Relaxed surfaces of BaY2Be2As4 (R-3m)

Miller indices refer to the conventional cell with roughly a = 4.1 Å, c = 41.8 Å. A slab's termination, or an adsorbate's site, needn't be the most stable one. Unless it was free, the lattice is the bulk crystal's, which may come from another functional.

A (10-17) slab (16 As, 4 Ba, 8 Be and 8 Y atoms), relaxed in r2SCAN+rVV10 with the first 16 atoms held:
36
Lattice="4.0795 0 0 -2.0398 16.4239 0 0 0 26.8322" pbc="T T F"
As 0 9.757 11.672
Y 2.04 12.019 11.721
As 2.04 2.515 11.79
Ba 0 0 11.888
As 0 13.908 11.986
Y 0 4.405 12.055
As 2.04 6.667 12.104
Be 0 7.778 12.821
Be 0 10.419 14.011
As 2.04 11.53 14.728
As 0 4.289 14.846
Y 0 13.792 14.777
Ba 2.04 1.773 14.944
As 2.04 15.682 15.042
Y 2.04 6.178 15.111
As 0 8.44 15.16
As 0 0.618 8.626
Ba 0 14.538 8.56
Be 0 6.93 8.693
As 2.04 8.014 8.755
As 2.04 11.999 8.801
Y 0 10.162 8.864
Y 2.04 2.461 9.027
As 0 4.841 9.112
Be 2.04 5.887 9.85
Be 2.04 8.648 11.02
Be 2.04 9.549 15.813
Be 2.04 12.31 16.982
As 0 13.356 17.72
Y 2.04 15.736 17.805
As 2.04 6.199 18.031
Y 0 8.035 17.968
As 2.04 10.183 18.077
Be 0 11.267 18.139
As 2.04 1.155 18.206
Ba 0 3.659 18.272

A (10-14) slab (32 As, 8 Ba, 16 Be and 16 Y atoms), relaxed in r2SCAN+rVV10:
72
Lattice="8.1591 0 0 0 14.9659 0 0 0 29.2136" pbc="T T F"
Ba 0 0.545 7.214
As 2.017 2.639 8.034
As 6.142 2.639 8.034
Y 4.08 4.215 8.966
Y 0 4.266 9.012
As 2.046 6.402 9.721
As 6.113 6.402 9.721
Be 2.04 8.514 9.673
Be 6.119 8.514 9.673
As 0 9.533 9.938
As 4.08 9.531 9.939
As 0 13.49 10.344
Y 2.048 11.599 10.378
Y 6.112 11.599 10.378
As 4.08 13.417 10.573
Be 0 7.268 10.665
Be 4.08 7.257 10.673
Ba 2.089 1.036 10.859
Ba 6.07 1.036 10.859
As 0 3.482 11.703
As 4.08 3.505 11.678
Be 0 9.684 12.287
Be 4.08 9.69 12.284
Y 2.036 5.261 12.447
Y 6.123 5.261 12.447
As 0 7.51 13.01
As 4.08 7.513 13.026
As 2.034 10.692 13.091
As 6.125 10.692 13.091
Y 0 12.987 13.374
Y 4.08 12.964 13.409
Be 2.037 8.455 13.812
Be 6.122 8.455 13.812
As 2.032 14.747 13.974
As 6.127 14.747 13.974
Ba 0 2.221 14.608
Ba 4.08 2.228 14.606
As 2.047 4.667 15.24
As 6.112 4.667 15.24
Be 2.042 10.959 15.402
Be 6.117 10.959 15.402
Y 0 6.45 15.805
Y 4.08 6.427 15.84
As 2.045 8.722 16.123
As 6.114 8.722 16.123
As 0 11.901 16.188
As 4.08 11.904 16.204
Y 2.043 14.153 16.767
Y 6.116 14.153 16.767
Be 0 9.724 16.93
Be 4.08 9.73 16.927
As 0 0.943 17.535
As 4.08 0.966 17.511
Ba 1.991 3.412 18.355
Ba 6.168 3.412 18.355
Be 4.08 12.146 18.549
Be 0 12.157 18.54
As 0 5.997 18.641
Y 2.032 7.815 18.835
Y 6.127 7.815 18.835
As 4.08 5.924 18.869
As 0 9.883 19.274
As 4.08 9.881 19.275
Be 2.04 10.9 19.541
Be 6.12 10.9 19.541
As 2.034 13.012 19.493
As 6.125 13.012 19.493
Y 0 0.233 20.247
Y 4.08 0.182 20.202
As 2.063 1.809 21.18
As 6.096 1.809 21.18
Ba 4.08 3.904 22

A (1 0 -1 10) slab (32 As, 8 Ba, 16 Be and 16 Y atoms), relaxed in r2SCAN+rVV10 with the first 22 atoms held:
72
Lattice="8.1591 0 0 0 18.452 0 0 0 26.6794" pbc="T T F"
As 0 14.096 11.511
As 4.08 14.096 11.511
As 2.04 11.12 12.449
As 6.119 11.12 12.449
As 2.04 6.974 12.826
As 6.119 6.974 12.826
Y 0 8.882 12.775
Y 4.08 8.882 12.775
Be 0 12.335 12.971
Be 4.08 12.335 12.971
Ba 0 4.51 13.34
Ba 4.08 4.51 13.34
Be 0 15.136 13.708
Be 4.08 15.136 13.708
Y 0 0.138 13.905
Y 4.08 0.138 13.905
As 2.04 2.045 13.853
As 6.119 2.045 13.853
As 2.04 16.351 14.231
As 6.119 16.351 14.231
As 0 13.375 15.168
As 4.08 13.375 15.168
Ba 0 17.931 7.783
As 2.043 15.779 8.28
As 6.116 15.779 8.28
Y 0 13.973 8.681
Y 4.08 14.019 8.652
As 2.043 11.874 8.93
As 6.116 11.874 8.93
Be 0 10.804 9.041
Be 4.08 10.808 9.055
As 0 8.821 9.805
As 4.08 8.822 9.823
As 0 4.596 9.969
As 4.08 4.654 9.975
Y 2.032 6.503 10.103
Y 6.127 6.503 10.103
Be 2.04 9.984 10.367
Be 6.119 9.984 10.367
Ba 2.089 2.204 10.519
Ba 6.07 2.204 10.519
As 0 18.231 10.968
Be 2.044 12.901 11.054
Be 6.115 12.901 11.054
Y 2.062 16.346 11.116
Y 6.097 16.346 11.116
As 4.08 18.205 11.093
As 0 9.266 15.587
Y 2.017 11.125 15.563
Y 6.142 11.125 15.563
Be 2.035 14.571 15.626
Be 6.124 14.571 15.626
As 4.08 9.24 15.711
Ba 1.99 6.815 16.16
Ba 6.169 6.815 16.16
Be 2.04 17.488 16.312
Be 6.119 17.488 16.312
Y 2.047 2.517 16.577
Y 6.112 2.517 16.577
As 0 4.366 16.704
As 4.08 4.423 16.711
As 0 0.198 16.856
As 4.08 0.198 16.875
Be 0 16.663 17.624
Be 4.08 16.667 17.638
As 2.036 15.597 17.75
As 6.123 15.597 17.75
Y 0 13.452 18.027
Y 4.08 13.499 17.998
As 2.036 11.693 18.399
As 6.123 11.693 18.399
Ba 4.08 9.54 18.896
